Relaxed crystal structures

BaSrYCu4O8 (Amm2), relaxed in r2SCAN:
{"group": "Amm2", "cell": {"a": 3.801, "b": 3.844, "c": 26.808}, "sites": [["Ba", "2a", 0, 0, 0], ["Sr", "2a", 0, 0, 0.2695], ["Y", "2a", 0, 0, 0.1374], ["Cu", "2b", 0.5, 0, 0.4209], ["Cu", "2b", 0.5, 0, 0.5757], ["Cu", "2b", 0.5, 0, 0.6995], ["Cu", "2b", 0.5, 0, 0.8465], ["O", "2a", 0, 0, 0.5846], ["O", "2a", 0, 0, 0.6915], ["O", "2b", 0.5, 0, 0.0845], ["O", "2b", 0.5, 0, 0.1919], ["O", "2b", 0.5, 0, 0.3506], ["O", "2b", 0.5, 0, 0.489], ["O", "2b", 0.5, 0, 0.7791], ["O", "2b", 0.5, 0, 0.9161]]}

YCu3Ti4O12 (Im-3), relaxed in r2SCAN+U:
{"group": "Im-3", "cell": {"a": 7.418}, "sites": [["Y", "2a", 0, 0, 0], ["Cu", "6b", 0, 0.5, 0.5], ["Ti", "8c", 0.25, 0.25, 0.25], ["O", "24g", 0, 0.1773, 0.2955]]}

Cu3Nb4O11 (R-3c), relaxed in r2SCAN:
{"group": "R-3c", "cell": {"a": 6.233, "c": 37.735}, "sites": [["Cu", "18d", 0.5, 0, 0], ["Nb", "18e", 0.36, 0, 0.25], ["Nb", "6b", 0, 0, 0], ["O", "18e", 0.7546, 0, 0.25], ["O", "12c", 0, 0, 0.0909], ["O", "36f", 0.4162, 0.0533, 0.3027]]}

Cu3TiNb3O11 (R-3c), relaxed in r2SCAN:
{"group": "R-3c", "cell": {"a": 6.216, "c": 36.844}, "sites": [["Cu", "18d", 0.5, 0, 0], ["Nb", "18e", 0.3619, 0, 0.25], ["Ti", "6b", 0, 0, 0], ["O", "18e", 0.7533, 0, 0.25], ["O", "12c", 0, 0, 0.0923], ["O", "36f", 0.4226, 0.0557, 0.3031]]}

Cu3Ta6WO19 (P63/m), relaxed in r2SCAN:
{"group": "P6_3/m", "cell": {"a": 6.24, "c": 20.056}, "sites": [["Cu", "6g", 0.5, 0, 0], ["W", "2b", 0, 0, 0], ["Ta", "12i", 0.3061, 0.335, 0.1559], ["O", "12i", 0.9139, 0.3338, 0.1535], ["O", "12i", 0.2474, 0.2767, 0.0549], ["O", "4e", 0, 0, 0.1617], ["O", "4f", "1/3", "2/3", 0.1369], ["O", "6h", 0.2867, 0.3616, 0.25]]}

CaCu3Ti2Ta2O12 (Pn-3), relaxed in r2SCAN:
{"group": "Pn-3", "origin": 2, "cell": {"a": 7.517}, "sites": [["Ca", "2a", 0.25, 0.25, 0.25], ["Cu", "6d", 0.25, 0.75, 0.75], ["Ti", "4b", 0, 0, 0], ["Ta", "4c", 0.5, 0.5, 0.5], ["O", "24h", 0.2487, 0.4316, 0.5473]]}

NaCu3Ti2Ta2O12 (Pn-3), relaxed in r2SCAN:
{"group": "Pn-3", "origin": 2, "cell": {"a": 7.476}, "sites": [["Na", "2a", 0.25, 0.25, 0.25], ["Cu", "6d", 0.25, 0.75, 0.75], ["Ti", "4b", 0, 0, 0], ["Ta", "4c", 0.5, 0.5, 0.5], ["O", "24h", 0.2486, 0.4318, 0.5544]]}

LaCu3Al2Ta2O12 (Pn-3), relaxed in r2SCAN:
{"group": "Pn-3", "origin": 2, "cell": {"a": 7.453}, "sites": [["La", "2a", 0.25, 0.25, 0.25], ["Cu", "6d", 0.25, 0.75, 0.75], ["Al", "4b", 0, 0, 0], ["Ta", "4c", 0.5, 0.5, 0.5], ["O", "24h", 0.245, 0.4342, 0.5472]]}

CaCu3Al2Ta2O12 (Pn-3), relaxed in r2SCAN:
{"group": "Pn-3", "origin": 2, "cell": {"a": 7.367}, "sites": [["Ca", "2a", 0.25, 0.25, 0.25], ["Cu", "6d", 0.25, 0.75, 0.75], ["Al", "4b", 0, 0, 0], ["Ta", "4c", 0.5, 0.5, 0.5], ["O", "24h", 0.2446, 0.4303, 0.5518]]}

La2Cu6Ti7TaO24 (R-3), relaxed in r2SCAN:
{"group": "R-3", "cell": {"a": 10.591, "c": 13.012}, "sites": [["La", "6c", 0, 0, 0.2545], ["Cu", "18f", 0.6714, 0.836, 0.5818], ["Ta", "3a", 0, 0, 0], ["Ti", "3b", 0, 0, 0.5], ["Ti", "9e", 0.5, 0, 0], ["Ti", "9d", 0.5, 0, 0.5], ["O", "18f", 0.8401, 0.863, 0.41], ["O", "18f", 0.9604, 0.7405, 0.2888], ["O", "18f", 0.0383, 0.2585, 0.2112], ["O", "18f", 0.1595, 0.1402, 0.0906]]}

NaCu2Ta4O12 (Immm), relaxed in r2SCAN:
{"group": "Immm", "cell": {"a": 7.577, "b": 7.626, "c": 7.542}, "sites": [["Na", "2a", 0, 0, 0], ["Cu", "2b", 0, 0.5, 0.5], ["Cu", "2c", 0.5, 0.5, 0], ["Ta", "8k", 0.25, 0.25, 0.25], ["O", "8l", 0, 0.1795, 0.3005], ["O", "8m", 0.3079, 0, 0.1916], ["O", "8n", 0.1946, 0.2828, 0]]}

NaCu2Ta4O12 (Immm), relaxed in HSE06:
{"group": "Immm", "cell": {"a": 7.624, "b": 7.627, "c": 7.537}, "sites": [["Na", "2a", 0, 0, 0], ["Cu", "2b", 0, 0.5, 0.5], ["Cu", "2c", 0.5, 0.5, 0], ["Ta", "8k", 0.25, 0.25, 0.25], ["O", "8l", 0, 0.1794, 0.3088], ["O", "8m", 0.3009, 0, 0.2056], ["O", "8n", 0.1919, 0.2739, 0]]}

NaCu2Ta4O12 (Pmmn), relaxed in r2SCAN:
{"group": "Pmmn", "origin": 2, "cell": {"a": 7.575, "b": 7.55, "c": 7.616}, "sites": [["Na", "2a", 0.25, 0.25, 0.2261], ["Cu", "2b", 0.25, 0.75, 0.2518], ["Cu", "2b", 0.25, 0.75, 0.7454], ["Ta", "4c", 0, 0, 0], ["Ta", "4d", 0, 0, 0.5], ["O", "4e", 0.25, 0.0509, 0.963], ["O", "4f", 0.0537, 0.25, 0.4575], ["O", "4e", 0.25, 0.5503, 0.5663], ["O", "4f", 0.5425, 0.25, 0.0713], ["O", "8g", 0.4354, 0.5586, 0.2501]]}

NaCu2Ta4O12 (P-4m2), relaxed in r2SCAN:
{"group": "P-4m2", "cell": {"a": 7.557, "c": 7.621}, "sites": [["Na", "2g", 0, 0.5, 0.9734], ["Cu", "1a", 0, 0, 0], ["Cu", "1b", 0.5, 0.5, 0], ["Cu", "1c", 0.5, 0.5, 0.5], ["Cu", "1d", 0, 0, 0.5], ["Ta", "8l", 0.249, 0.2507, 0.2543], ["O", "4h", 0.1891, 0.1891, 0], ["O", "4i", 0.3129, 0.3129, 0.5], ["O", "4j", 0.303, 0, 0.2833], ["O", "4k", 0.1985, 0.5, 0.2038], ["O", "4j", 0.2016, 0, 0.6816], ["O", "4k", 0.2946, 0.5, 0.819]]}
